Relaxed structures from a DFT study of the reaction S-H* + Hf(NMe2)4 → S-Hf(NMe2)3* + HNMe2 (first ligand exchange) on zinc-blende ZnS(110), with one H2S for each top Zn, a third of them split into SH and H

They can include metastable forms and reference structures, such as a clean host or a free molecule. Learned potentials proposed many of the starting structures, and made any amorphous part.

A slab (H12S36Zn30), relaxed in r2SCAN+rVV10 with the first 24 atoms held:
78
Lattice="11.3905 0 0 0 10.7391 0 0 0 30" pbc="T T F"
S 1.895 3.932 6.009
S 5.694 3.935 6.002
S 9.492 3.94 6
S 1.895 9.301 6.009
S 5.688 9.309 6
S 9.487 9.304 6.002
Zn 0.001 4.998 6.58
Zn 3.793 4.993 6.576
Zn 7.592 4.996 6.572
Zn 3.789 10.368 6.58
Zn 7.589 10.366 6.572
Zn 11.387 10.363 6.576
Zn 5.689 2.686 7.943
Zn 9.492 2.686 7.937
Zn 5.689 8.055 7.937
Zn 9.491 8.056 7.943
Zn 1.89 2.691 7.958
Zn 1.901 8.06 7.958
S 3.791 1.343 8.073
S 7.591 1.341 8.067
S 11.386 1.336 8.069
S -0.001 6.712 8.073
S 3.794 6.706 8.069
S 7.59 6.71 8.067
S 1.893 4.001 9.925
S 5.709 4.016 9.899
S 9.491 3.996 9.921
S 1.879 9.383 9.909
S 5.69 9.365 9.912
S 9.489 9.359 9.931
Zn 3.79 5.346 9.977
Zn 7.617 5.369 9.977
Zn 11.383 5.356 9.987
Zn 3.799 10.714 9.973
Zn 7.593 10.715 9.972
Zn 11.36 10.737 9.982
Zn 5.69 2.614 11.733
Zn 1.894 7.959 11.728
S 3.781 1.337 11.838
S 11.382 1.366 11.847
S 7.596 6.736 11.846
S 7.601 1.317 11.865
Zn 9.467 2.731 11.882
Zn 1.9 2.75 11.897
S 3.803 6.688 11.857
S 11.378 6.664 11.903
Zn 5.68 8.094 11.868
Zn 9.521 8.088 11.892
S 5.603 4.142 13.562
S 1.976 9.496 13.557
Zn 11.357 5.138 13.699
Zn 7.669 5.334 13.663
Zn 7.653 10.566 13.653
Zn 11.309 10.706 13.658
Zn 4.018 0.094 13.782
Zn 3.514 5.435 13.818
S 5.74 9.324 13.809
S 1.853 3.881 13.873
S 9.413 3.913 13.858
S 9.553 9.29 13.869
H 5.539 3.32 14.629
H 2.047 8.656 14.614
H 6.878 7.794 15.009
H 8.192 2.322 15.143
H 4.242 7.748 15.141
H 10.839 7.642 15.178
S 7.702 1.178 15.713
S 0.235 1.285 15.684
H 1.623 1.345 15.677
S 3.884 1.399 15.657
H 6.387 1.542 15.663
S 3.611 6.701 15.714
S 7.383 6.695 15.663
H 1.236 6.844 15.705
S 11.299 6.497 15.753
H 6.113 6.285 15.947
H 0.216 0.21 16.496
H 4.203 0.394 16.495

A slab (C8H36HfN4S36Zn30), relaxed in r2SCAN+rVV10 with the first 24 atoms held:
115
Lattice="11.3905 0 0 0 10.7391 0 0 0 30" pbc="T T F"
S 1.895 3.932 6.009
S 5.694 3.935 6.002
S 9.492 3.94 6
S 1.895 9.301 6.009
S 5.688 9.309 6
S 9.487 9.304 6.002
Zn 0.001 4.998 6.58
Zn 3.793 4.993 6.576
Zn 7.592 4.996 6.572
Zn 3.789 10.368 6.58
Zn 7.589 10.366 6.572
Zn 11.387 10.363 6.576
Zn 5.689 2.686 7.943
Zn 9.492 2.686 7.937
Zn 5.689 8.055 7.937
Zn 9.491 8.056 7.943
Zn 1.89 2.691 7.958
Zn 1.901 8.06 7.958
S 3.791 1.343 8.073
S 7.591 1.341 8.067
S 11.386 1.336 8.069
S -0.001 6.712 8.073
S 3.794 6.706 8.069
S 7.59 6.71 8.067
S 1.893 4.004 9.92
S 5.71 4.017 9.897
S 9.493 3.992 9.928
S 1.88 9.384 9.91
S 5.694 9.362 9.914
S 9.484 9.363 9.927
Zn 3.791 5.347 9.978
Zn 7.619 5.368 9.978
Zn 11.382 5.356 9.986
Zn 3.802 10.71 9.967
Zn 7.591 10.722 9.979
Zn 11.359 10.735 9.981
Zn 5.692 2.613 11.73
Zn 1.901 7.978 11.742
S 3.782 1.334 11.828
S 7.6 1.311 11.883
S 11.379 1.354 11.851
Zn 1.894 2.73 11.872
Zn 9.467 2.726 11.892
S 3.802 6.691 11.86
S 7.603 6.725 11.855
S 11.376 6.69 11.886
Zn 5.688 8.085 11.866
Zn 9.511 8.102 11.891
S 5.621 4.139 13.558
S 1.982 9.511 13.579
Zn 11.333 5.192 13.677
Zn 7.68 5.327 13.682
Zn 7.65 10.559 13.683
Zn 11.302 10.712 13.689
Zn 4.041 0.09 13.777
S 1.837 3.934 13.814
Zn 3.562 5.435 13.822
S 5.739 9.3 13.812
S 9.433 3.908 13.875
S 9.554 9.28 13.873
H 5.535 3.29 14.61
H 2.05 8.661 14.628
H 0.74 2.45 14.975
H 6.903 7.788 15.026
H 8.149 2.267 15.209
H 4.253 7.731 15.172
H 10.865 7.665 15.224
S 3.995 1.544 15.525
S 0.198 1.366 15.647
H 6.339 1.476 15.689
S 3.637 6.668 15.737
S 7.399 6.688 15.684
H 1.256 6.834 15.73
S 7.668 1.114 15.751
S 11.315 6.502 15.769
H 1.457 0.972 15.973
H 6.127 6.282 15.965
H 4.211 0.646 16.543
H 6.804 3.76 16.946
H 2.819 9.478 16.91
H 2.879 3.886 16.986
H 5.058 4.059 17.041
H 5.384 9.381 16.979
H 1.141 3.676 17.171
C 5.956 3.893 17.643
C 2.082 3.8 17.728
C 2.892 9.748 17.978
C 5.295 9.689 18.035
H 6.154 4.82 18.205
H 2.01 10.344 18.233
H 2.013 4.755 18.272
H 6.194 10.259 18.291
N 4.105 10.485 18.268
N 5.804 2.756 18.519
H 2.842 8.805 18.541
N 2.315 2.684 18.623
H 5.29 8.77 18.637
H 7.874 2.333 18.668
Hf 4.089 1.705 18.913
H 0.27 2.258 18.954
C 7.005 2.546 19.308
C 1.187 2.493 19.516
H 7.251 3.432 19.913
H 6.877 1.704 19.993
H 0.98 3.395 20.111
H 1.376 1.673 20.212
N 4.164 1.398 20.912
H 4.17 10.052 21.037
H 4.168 3.493 21.128
C 4.201 0.185 21.692
C 4.198 2.586 21.743
H 5.116 0.122 22.302
H 3.349 0.121 22.387
H 3.341 2.627 22.431
H 5.114 2.633 22.351

A slab (C8H36HfN4S36Zn30), relaxed in r2SCAN+rVV10 with the first 24 atoms held:
115
Lattice="11.3905 0 0 0 10.7391 0 0 0 30" pbc="T T F"
S 1.895 3.932 6.009
S 5.694 3.935 6.002
S 9.492 3.94 6
S 1.895 9.301 6.009
S 5.688 9.309 6
S 9.487 9.304 6.002
Zn 0.001 4.998 6.58
Zn 3.793 4.993 6.576
Zn 7.592 4.996 6.572
Zn 3.789 10.368 6.58
Zn 7.589 10.366 6.572
Zn 11.387 10.363 6.576
Zn 5.689 2.686 7.943
Zn 9.492 2.686 7.937
Zn 5.689 8.055 7.937
Zn 9.491 8.056 7.943
Zn 1.89 2.691 7.958
Zn 1.901 8.06 7.958
S 3.791 1.343 8.073
S 7.591 1.341 8.067
S 11.386 1.336 8.069
S -0.001 6.712 8.073
S 3.794 6.706 8.069
S 7.59 6.71 8.067
S 1.893 4.001 9.924
S 5.709 4.016 9.897
S 9.493 3.991 9.927
S 1.88 9.386 9.91
S 5.692 9.363 9.914
S 9.484 9.364 9.925
Zn 3.79 5.346 9.977
Zn 7.619 5.367 9.977
Zn 11.383 5.353 9.983
Zn 3.802 10.714 9.971
Zn 7.59 10.722 9.978
Zn 11.359 10.736 9.982
Zn 5.69 2.615 11.73
Zn 1.903 7.979 11.741
S 3.784 1.333 11.837
S 7.598 1.312 11.879
S 11.379 1.354 11.855
Zn 1.896 2.728 11.88
Zn 9.465 2.725 11.892
S 3.804 6.694 11.856
S 7.601 6.723 11.852
S 11.377 6.69 11.88
Zn 5.691 8.092 11.872
Zn 9.508 8.097 11.885
S 5.614 4.139 13.563
S 1.989 9.508 13.579
Zn 11.326 5.186 13.664
Zn 7.674 5.337 13.69
Zn 7.638 10.55 13.669
Zn 11.308 10.701 13.686
Zn 4.046 0.079 13.784
S 1.834 3.936 13.824
Zn 3.558 5.437 13.81
S 5.739 9.29 13.822
S 9.424 3.91 13.874
S 9.553 9.281 13.864
H 5.521 3.285 14.61
H 2.09 8.666 14.633
H 0.708 2.442 14.991
H 6.93 7.823 15.004
H 8.163 2.267 15.194
H 10.791 7.668 15.182
S 3.975 1.52 15.546
H 1.216 6.899 15.649
S 7.678 1.116 15.74
S 0.208 1.339 15.658
H 6.355 1.486 15.69
S 11.293 6.527 15.739
S 7.386 6.71 15.674
S 3.663 6.771 15.665
H 1.487 0.972 15.946
H 6.087 6.361 15.916
H 3.199 5.835 16.512
H 4.239 0.626 16.552
H 6.76 3.802 16.88
H 2.796 3.726 17.019
H 5.01 4.03 17.027
H 2.914 9.42 17.033
H 5.462 9.38 16.976
H 1.083 3.521 17.351
C 5.932 3.918 17.603
C 2.062 3.68 17.827
C 5.424 9.699 18.03
H 6.112 4.865 18.137
C 3.02 9.716 18.09
H 6.324 10.286 18.238
H 2.018 4.663 18.326
N 4.233 10.476 18.319
H 2.139 10.304 18.366
N 5.855 2.796 18.508
H 7.94 2.43 18.566
H 5.465 8.786 18.641
H 3.008 8.787 18.678
N 2.379 2.615 18.755
Hf 4.193 1.687 18.971
H 0.368 2.127 19.197
C 7.098 2.638 19.243
C 1.299 2.421 19.706
H 7.351 3.546 19.811
H 7.026 1.811 19.953
H 1.082 3.34 20.271
H 1.552 1.64 20.427
N 4.355 1.381 20.964
H 4.393 10.036 21.092
H 4.347 3.475 21.174
C 4.426 0.169 21.746
C 4.4 2.571 21.791
H 5.354 0.121 22.336
H 5.33 2.627 22.376
H 3.59 0.096 22.459
H 3.559 2.607 22.5

A slab (C8H36HfN4S36Zn30), relaxed in r2SCAN+rVV10 with the first 24 atoms held:
115
Lattice="11.3905 0 0 0 10.7391 0 0 0 30" pbc="T T F"
S 1.895 3.932 6.009
S 5.694 3.935 6.002
S 9.492 3.94 6
S 1.895 9.301 6.009
S 5.688 9.309 6
S 9.487 9.304 6.002
Zn 0.001 4.998 6.58
Zn 3.793 4.993 6.576
Zn 7.592 4.996 6.572
Zn 3.789 10.368 6.58
Zn 7.589 10.366 6.572
Zn 11.387 10.363 6.576
Zn 5.689 2.686 7.943
Zn 9.492 2.686 7.937
Zn 5.689 8.055 7.937
Zn 9.491 8.056 7.943
Zn 1.89 2.691 7.958
Zn 1.901 8.06 7.958
S 3.791 1.343 8.073
S 7.591 1.341 8.067
S 11.386 1.336 8.069
S -0.001 6.712 8.073
S 3.794 6.706 8.069
S 7.59 6.71 8.067
S 1.893 4.003 9.921
S 5.707 4.015 9.895
S 9.492 3.991 9.931
S 1.879 9.384 9.912
S 5.693 9.362 9.914
S 9.484 9.366 9.922
Zn 11.36 -0.001 9.984
Zn 3.79 5.348 9.98
Zn 7.616 5.367 9.981
Zn 11.382 5.353 9.981
Zn 3.8 10.71 9.968
Zn 7.59 10.721 9.977
Zn 5.684 2.603 11.722
Zn 1.907 7.981 11.745
S 3.773 1.326 11.832
S 7.602 1.316 11.875
S 11.382 1.354 11.858
Zn 1.896 2.736 11.88
Zn 9.471 2.728 11.899
S 3.801 6.69 11.862
S 7.598 6.721 11.86
S 11.375 6.699 11.872
Zn 5.685 8.086 11.869
Zn 9.501 8.099 11.877
S 5.615 4.119 13.543
S 1.979 9.488 13.608
Zn 11.335 5.203 13.655
Zn 7.66 5.32 13.691
Zn 7.633 10.572 13.674
Zn 11.313 10.708 13.696
Zn 4.036 0.087 13.787
S 1.836 3.95 13.819
Zn 3.572 5.444 13.839
S 5.738 9.306 13.809
S 9.436 3.92 13.881
S 9.543 9.296 13.851
H 5.526 3.275 14.6
H 2.041 8.633 14.656
H 0.762 2.452 14.969
H 4.343 7.729 15.115
H 10.525 7.663 15.091
H 7.018 7.784 15.07
H 8.142 2.271 15.211
S 3.991 1.547 15.529
S 0.19 1.381 15.643
S 7.659 1.116 15.746
H 6.329 1.479 15.687
S 7.321 6.617 15.712
S 3.763 6.677 15.736
S 11.295 6.677 15.667
H 5.955 6.362 15.871
H 1.432 0.971 16.008
H 10.22 6.088 16.223
H 4.207 0.652 16.55
H 6.816 3.755 16.932
H 2.908 3.921 16.988
H 5.077 4.076 17.045
H 5.413 9.403 17.017
H 2.861 9.452 16.956
H 1.172 3.695 17.142
C 5.978 3.903 17.637
C 2.101 3.828 17.718
C 2.922 9.755 18.015
C 5.324 9.726 18.068
H 6.193 4.831 18.19
H 2.032 10.348 18.248
H 2.016 4.783 18.258
H 6.217 10.307 18.315
N 4.126 10.512 18.293
N 5.824 2.773 18.524
H 7.886 2.308 18.645
N 2.328 2.714 18.618
H 2.879 8.829 18.606
H 5.329 8.815 18.683
Hf 4.1 1.736 18.919
H 0.283 2.262 18.914
C 7.032 2.55 19.296
C 1.186 2.515 19.49
H 7.309 3.44 19.882
H 6.898 1.721 19.996
H 0.955 3.42 20.073
H 1.373 1.704 20.198
N 4.161 1.444 20.921
H 4.19 3.541 21.115
H 4.144 10.1 21.068
C 4.163 0.239 21.715
C 4.189 2.641 21.74
H 3.29 0.191 22.383
H 5.057 0.175 22.354
H 3.313 2.703 22.403
H 5.087 2.68 22.374

A slab (C8H36HfN4S36Zn30), relaxed in r2SCAN+rVV10 with the first 24 atoms held:
115
Lattice="11.3905 0 0 0 10.7391 0 0 0 30" pbc="T T F"
S 1.895 3.932 6.009
S 5.694 3.935 6.002
S 9.492 3.94 6
S 1.895 9.301 6.009
S 5.688 9.309 6
S 9.487 9.304 6.002
Zn 0.001 4.998 6.58
Zn 3.793 4.993 6.576
Zn 7.592 4.996 6.572
Zn 3.789 10.368 6.58
Zn 7.589 10.366 6.572
Zn 11.387 10.363 6.576
Zn 5.69 2.686 7.943
Zn 9.492 2.686 7.937
Zn 5.688 8.055 7.937
Zn 9.491 8.056 7.943
Zn 1.89 2.691 7.958
Zn 1.901 8.06 7.958
S 3.791 1.343 8.074
S 7.591 1.341 8.067
S 11.386 1.336 8.069
S -0.001 6.712 8.073
S 3.794 6.706 8.069
S 7.59 6.71 8.067
S 1.895 4.01 9.93
S 5.71 4.021 9.9
S 9.484 4.003 9.906
S 1.882 9.381 9.902
S 5.687 9.353 9.925
S 9.487 9.351 9.938
Zn 3.795 5.349 9.974
Zn 7.613 5.385 9.997
Zn 11.378 5.356 9.988
Zn 3.803 10.715 9.973
Zn 7.587 10.706 9.967
Zn 11.36 10.725 9.969
Zn 5.694 2.637 11.745
Zn 1.876 7.955 11.717
S 3.781 1.356 11.829
S 11.388 1.385 11.806
Zn 9.451 2.719 11.845
S 7.585 1.306 11.859
Zn 1.899 2.763 11.904
S 3.801 6.702 11.854
S 7.598 6.706 11.893
S 11.369 6.655 11.911
Zn 5.709 8.083 11.89
Zn 9.5 8.074 11.905
S 1.949 9.522 13.513
S 5.635 4.154 13.583
Zn 7.645 10.553 13.646
Zn 11.288 10.735 13.608
Zn 4.013 0.062 13.728
Zn 11.32 5.118 13.703
Zn 3.569 5.37 13.747
S 9.414 3.856 13.823
Zn 7.738 5.411 13.832
S 5.732 9.316 13.835
S 1.855 3.898 13.901
S 9.561 9.314 13.865
H 5.487 3.314 14.628
H 2.026 8.673 14.562
H 8.271 2.34 15.09
H 4.493 7.747 15.072
H 10.594 7.6 15.16
H 7.293 7.693 15.239
S 0.165 1.375 15.615
S 3.829 1.362 15.612
H 6.426 1.636 15.602
S 3.587 6.86 15.569
H 1.058 6.97 15.61
S 7.718 1.225 15.689
H 1.549 1.329 15.681
S 11.178 6.508 15.738
S 7.725 6.543 15.797
H 0.021 0.321 16.442
H 4.226 0.412 16.476
H 4.095 3.766 16.731
H 2.546 9.389 16.744
H 0.796 9.156 16.845
H 5.127 9.16 16.843
H 1.559 3.729 16.989
H 6.027 7.029 17.169
C 1.718 9.261 17.445
H 6.728 9.263 17.585
C 4.127 4.171 17.747
C 5.695 8.938 17.748
H 5.015 4.827 17.791
C 1.719 4.107 18.007
N 5.641 7.488 18.018
H 1.628 10.195 18.025
N 2.92 4.9 18.082
H 0.852 4.708 18.288
Hf 3.459 6.802 18.301
N 1.914 8.12 18.3
H 4.314 3.339 18.442
H 5.279 9.489 18.595
H 1.77 3.237 18.678
H 11.254 7.806 18.698
H 7.596 7.391 18.821
C 6.572 7.13 19.106
C 0.811 7.969 19.231
H 6.523 6.057 19.292
H 0.98 7.117 19.893
H 0.691 8.865 19.86
H 6.289 7.654 20.017
N 3.715 6.811 20.339
H 3.491 8.897 20.476
H 3.908 4.745 20.619
C 3.736 8.038 21.107
C 3.985 5.673 21.188
H 4.992 5.719 21.636
H 4.717 8.228 21.574
H 3.001 8.01 21.927
H 3.271 5.617 22.024

A slab (H12S36Zn30), relaxed in r2SCAN+rVV10 with the first 24 atoms held:
78
Lattice="11.3905 0 0 0 10.7391 0 0 0 30" pbc="T T F"
S 1.895 3.932 6.009
S 5.694 3.935 6.002
S 9.492 3.94 6
S 1.895 9.301 6.009
S 5.688 9.309 6
S 9.487 9.304 6.002
Zn 0.001 4.998 6.58
Zn 3.793 4.993 6.576
Zn 7.592 4.996 6.572
Zn 3.789 10.368 6.58
Zn 7.589 10.366 6.572
Zn 11.387 10.363 6.576
Zn 5.689 2.686 7.943
Zn 9.492 2.686 7.937
Zn 5.689 8.055 7.937
Zn 9.491 8.056 7.943
Zn 1.89 2.691 7.958
Zn 1.901 8.06 7.958
S 3.791 1.343 8.073
S 7.591 1.341 8.067
S 11.386 1.336 8.069
S -0.001 6.712 8.073
S 3.794 6.706 8.069
S 7.59 6.71 8.067
S 1.894 4.002 9.922
S 5.707 4.013 9.902
S 9.492 3.995 9.921
S 1.882 9.386 9.909
S 5.691 9.366 9.912
S 9.485 9.362 9.926
Zn 3.791 5.347 9.978
Zn 7.616 5.366 9.976
Zn 11.383 5.355 9.983
Zn 3.801 10.717 9.978
Zn 7.591 10.72 9.976
Zn 11.36 10.735 9.98
Zn 5.688 2.612 11.737
Zn 1.899 7.979 11.739
S 11.379 1.358 11.848
S 7.598 6.725 11.85
S 3.781 1.332 11.853
S 7.6 1.316 11.873
Zn 1.895 2.733 11.879
Zn 9.468 2.727 11.88
S 3.803 6.695 11.856
S 11.378 6.684 11.883
Zn 5.687 8.092 11.866
Zn 9.512 8.094 11.887
S 5.607 4.135 13.572
S 1.972 9.508 13.573
Zn 11.343 5.186 13.677
Zn 7.676 5.327 13.675
Zn 7.655 10.565 13.669
Zn 11.298 10.714 13.685
Zn 4.027 0.094 13.809
S 1.851 3.928 13.828
Zn 3.551 5.459 13.828
S 5.744 9.314 13.807
S 9.432 3.911 13.858
S 9.551 9.282 13.865
H 5.522 3.303 14.634
H 2.044 8.661 14.624
H 0.725 2.447 14.993
H 6.878 7.788 15.005
H 8.182 2.306 15.169
H 10.828 7.66 15.195
H 4.248 7.757 15.166
S 7.693 1.161 15.727
S 0.188 1.358 15.654
S 3.957 1.369 15.698
H 6.372 1.521 15.655
S 11.293 6.505 15.748
S 3.615 6.705 15.729
S 7.396 6.697 15.665
H 1.228 6.858 15.71
H 1.452 0.949 15.954
H 6.134 6.279 15.964
H 4.397 0.377 16.495

A slab (C6H29HfN3S36Zn30), relaxed in r2SCAN+rVV10 with the first 24 atoms held:
105
Lattice="11.3905 0 0 0 10.7391 0 0 0 30" pbc="T T F"
S 1.895 3.932 6.009
S 5.694 3.935 6.002
S 9.492 3.94 6
S 1.895 9.301 6.009
S 5.688 9.309 6
S 9.487 9.304 6.002
Zn 0.001 4.998 6.58
Zn 3.793 4.993 6.576
Zn 7.592 4.996 6.572
Zn 3.789 10.368 6.58
Zn 7.589 10.366 6.572
Zn 11.387 10.363 6.576
Zn 5.689 2.686 7.943
Zn 9.492 2.686 7.937
Zn 5.689 8.055 7.937
Zn 9.491 8.056 7.943
Zn 1.89 2.691 7.958
Zn 1.901 8.06 7.958
S 3.791 1.343 8.073
S 7.591 1.341 8.067
S 11.386 1.336 8.069
S -0.001 6.712 8.073
S 3.794 6.706 8.069
S 7.59 6.71 8.067
S 1.893 4 9.927
S 5.707 4.012 9.905
S 9.489 3.993 9.917
S 1.88 9.383 9.906
S 5.691 9.368 9.914
S 9.49 9.365 9.928
Zn 11.362 0.005 9.996
Zn 3.791 5.346 9.981
Zn 11.381 5.349 9.978
Zn 7.614 5.369 9.977
Zn 3.797 10.712 9.965
Zn 7.594 10.717 9.973
Zn 5.688 2.608 11.74
Zn 1.897 7.952 11.718
S 3.773 1.335 11.828
S 7.595 6.746 11.839
S 7.602 1.318 11.866
S 11.383 1.337 11.884
Zn 1.88 2.733 11.893
Zn 9.485 2.713 11.868
S 3.818 6.698 11.859
S 11.371 6.675 11.877
Zn 5.69 8.113 11.879
Zn 9.518 8.108 11.897
S 5.621 4.136 13.577
S 1.932 9.451 13.557
Zn 3.934 0.001 13.709
Zn 11.373 5.172 13.668
Zn 7.676 5.348 13.652
Zn 7.667 10.59 13.677
Zn 11.288 0.018 13.801
S 1.876 3.93 13.84
S 9.432 3.941 13.821
Zn 3.557 5.463 13.827
S 5.74 9.347 13.827
S 9.539 9.28 13.881
H 5.568 3.317 14.649
H 2.08 8.614 14.61
H 8.404 2.414 14.976
H 6.872 7.801 15.016
H 0.734 2.354 15.115
H 10.795 7.629 15.222
H 4.274 7.749 15.222
S 3.804 1.321 15.611
S 7.758 1.373 15.631
S 0.181 1.269 15.721
S 11.283 6.469 15.745
S 7.414 6.713 15.659
H 1.205 6.859 15.742
S 3.622 6.69 15.752
H 6.165 6.273 15.977
H 8.943 0.94 16.115
H 4.869 0.758 16.208
H 10.907 9.773 16.785
H 3.138 3.596 17.395
Hf 2.091 0.887 17.626
H 1.683 4.558 17.674
H 3.629 9.184 17.671
H 5.266 9.863 17.655
C 11.039 9.568 17.849
H 11.081 8.477 17.969
C 2.36 3.82 18.131
C 4.341 9.777 18.256
H 10.132 9.912 18.372
N 0.844 10.193 18.381
N 1.643 2.619 18.522
N 3.792 0.331 18.603
H 5.655 1.302 18.839
H 11.237 3.587 19.046
H 2.843 4.303 18.992
H 4.595 9.19 19.151
C 4.718 1.11 19.388
C 0.587 2.895 19.471
H 0.071 1.973 19.744
H 4.277 2.072 19.655
H 1.215 8.614 19.747
C 1.069 9.704 19.736
H 1.948 10.171 20.179
H 4.995 0.591 20.317
H 0.982 3.355 20.388
H 0.203 9.92 20.38

A slab (C6H29HfN3S36Zn30), relaxed in r2SCAN+rVV10 with the first 24 atoms held:
105
Lattice="11.3905 0 0 0 10.7391 0 0 0 30" pbc="T T F"
S 1.895 3.932 6.009
S 5.694 3.935 6.002
S 9.492 3.94 6
S 1.895 9.301 6.009
S 5.688 9.309 6
S 9.487 9.304 6.002
Zn 0.001 4.998 6.58
Zn 3.793 4.993 6.576
Zn 7.592 4.996 6.572
Zn 3.789 10.368 6.58
Zn 7.589 10.366 6.572
Zn 11.387 10.363 6.576
Zn 5.689 2.686 7.943
Zn 9.492 2.686 7.937
Zn 5.689 8.055 7.937
Zn 9.491 8.056 7.943
Zn 1.89 2.691 7.958
Zn 1.901 8.06 7.958
S 3.791 1.343 8.073
S 7.591 1.341 8.067
S 11.386 1.336 8.069
S -0.001 6.712 8.073
S 3.794 6.706 8.069
S 7.59 6.71 8.067
S 1.893 3.998 9.926
S 5.707 4.012 9.907
S 9.491 3.992 9.916
S 1.88 9.388 9.901
S 5.69 9.369 9.913
S 9.489 9.366 9.928
Zn 11.361 0.007 10
Zn 3.792 5.346 9.981
Zn 11.382 5.349 9.977
Zn 7.615 5.368 9.978
Zn 3.798 10.715 9.968
Zn 7.593 10.716 9.971
Zn 5.687 2.609 11.743
Zn 1.899 7.962 11.712
S 3.775 1.332 11.839
S 7.595 6.751 11.837
S 7.599 1.315 11.864
S 11.383 1.323 11.9
Zn 1.879 2.723 11.884
Zn 9.485 2.703 11.86
S 3.817 6.704 11.856
S 11.373 6.682 11.872
Zn 5.69 8.119 11.88
Zn 9.518 8.111 11.898
S 5.615 4.142 13.577
Zn 11.365 5.167 13.648
Zn 7.669 5.35 13.647
S 1.942 9.45 13.564
Zn 3.938 0.007 13.73
Zn 7.673 10.593 13.681
Zn 11.29 0.001 13.831
S 1.875 3.935 13.822
S 9.425 3.94 13.804
Zn 3.552 5.473 13.826
S 5.743 9.351 13.83
S 9.538 9.272 13.89
H 2.114 8.575 14.585
H 5.559 3.325 14.651
H 0.69 2.343 15.026
H 8.408 2.426 14.952
H 6.862 7.799 15.016
H 10.774 7.598 15.207
H 4.265 7.762 15.211
S 3.85 1.355 15.627
S 7.776 1.383 15.619
S 0.2 1.291 15.735
S 11.252 6.434 15.732
S 3.599 6.713 15.742
S 7.408 6.71 15.656
H 1.174 6.822 15.735
H 6.163 6.265 15.979
H 8.972 0.965 16.09
H 4.887 0.76 16.243
H 1.049 9.205 16.627
H 1.51 3.742 16.788
H 10.843 9.151 17.388
Hf 2.153 1.008 17.647
C 0.535 9.191 17.597
C 1.582 3.953 17.86
H 2.329 4.75 17.983
H 0.809 8.248 18.093
H 0.609 4.347 18.186
H 5.795 0.743 18.314
N 0.9 10.342 18.381
H 4.762 2.152 18.615
N 1.96 2.763 18.605
H 4.779 9.2 18.553
N 3.752 0.308 18.717
C 4.94 1.114 18.907
H 3.081 9.089 19.049
C 3.989 9.685 19.148
C 0.321 10.317 19.704
H 10.613 10.293 19.664
H 5.261 1.107 19.959
C 2.183 3.047 20.006
H 2.945 3.829 20.136
H 4.314 9.65 20.199
H 0.616 0.464 20.27
H 0.646 9.43 20.27
H 2.525 2.15 20.525
H 1.265 3.402 20.497

A slab (C6H29HfN3S36Zn30), relaxed in r2SCAN+rVV10 with the first 24 atoms held:
105
Lattice="11.3905 0 0 0 10.7391 0 0 0 30" pbc="T T F"
S 1.895 3.932 6.009
S 5.694 3.935 6.002
S 9.492 3.94 6
S 1.895 9.301 6.009
S 5.688 9.309 6
S 9.487 9.304 6.002
Zn 0.001 4.998 6.58
Zn 3.793 4.993 6.576
Zn 7.592 4.996 6.572
Zn 3.789 10.368 6.58
Zn 7.589 10.366 6.572
Zn 11.387 10.363 6.576
Zn 5.689 2.686 7.943
Zn 9.492 2.686 7.937
Zn 5.689 8.055 7.937
Zn 9.491 8.056 7.943
Zn 1.89 2.691 7.958
Zn 1.901 8.06 7.958
S 3.791 1.343 8.073
S 7.591 1.341 8.067
S 11.386 1.336 8.069
S -0.001 6.712 8.073
S 3.794 6.706 8.069
S 7.59 6.71 8.067
S 1.893 3.998 9.926
S 5.707 4.011 9.907
S 9.491 3.991 9.917
S 1.88 9.389 9.9
S 5.69 9.369 9.913
S 9.489 9.366 9.927
Zn 11.361 0.007 10
Zn 3.791 5.345 9.981
Zn 11.381 5.349 9.977
Zn 7.614 5.367 9.977
Zn 3.798 10.716 9.969
Zn 7.593 10.716 9.971
Zn 5.688 2.609 11.743
Zn 1.899 7.962 11.71
S 3.775 1.333 11.841
S 7.594 6.75 11.836
S 7.6 1.315 11.864
S 11.383 1.323 11.901
Zn 1.878 2.724 11.885
Zn 9.486 2.703 11.862
S 3.817 6.703 11.855
S 11.374 6.682 11.871
Zn 5.689 8.118 11.88
Zn 9.518 8.11 11.896
S 5.616 4.141 13.578
Zn 7.67 5.35 13.646
S 1.941 9.448 13.562
Zn 3.937 0.006 13.731
Zn 11.367 5.169 13.65
Zn 7.673 10.594 13.681
S 1.874 3.933 13.823
S 9.426 3.941 13.806
Zn 3.552 5.471 13.824
S 5.743 9.351 13.829
Zn 11.289 10.737 13.83
S 9.536 9.27 13.887
H 2.116 8.569 14.579
H 5.562 3.325 14.652
H 0.654 2.345 15.034
H 8.391 2.431 14.95
H 6.862 7.797 15.016
H 10.784 7.61 15.194
H 4.264 7.76 15.214
S 3.849 1.342 15.638
S 7.779 1.38 15.621
S 0.187 1.281 15.739
S 11.252 6.446 15.727
S 3.596 6.711 15.742
S 7.408 6.71 15.656
H 1.177 6.825 15.735
H 6.164 6.264 15.978
H 8.988 0.978 16.077
H 4.878 0.741 16.26
H 1.168 9.218 16.64
H 1.464 3.774 16.748
H 10.946 9.109 17.362
C 0.631 9.184 17.597
Hf 2.144 1.045 17.658
C 1.489 3.987 17.822
H 2.206 4.807 17.972
H 0.493 4.35 18.112
H 0.927 8.249 18.097
H 5.785 0.943 18.379
N 0.935 10.345 18.393
H 4.69 2.318 18.616
N 1.876 2.81 18.582
H 4.862 9.371 18.694
N 3.755 0.438 18.765
C 4.907 1.299 18.946
H 3.157 9.205 19.148
C 4.036 9.843 19.25
H 10.614 10.253 19.628
C 0.32 10.303 19.698
H 5.209 1.341 20.002
C 2.046 3.104 19.988
H 2.777 3.912 20.139
H 0.578 0.456 20.272
H 0.652 9.423 20.271
H 4.333 9.858 20.309
H 1.102 3.428 20.45
H 2.403 2.221 20.52
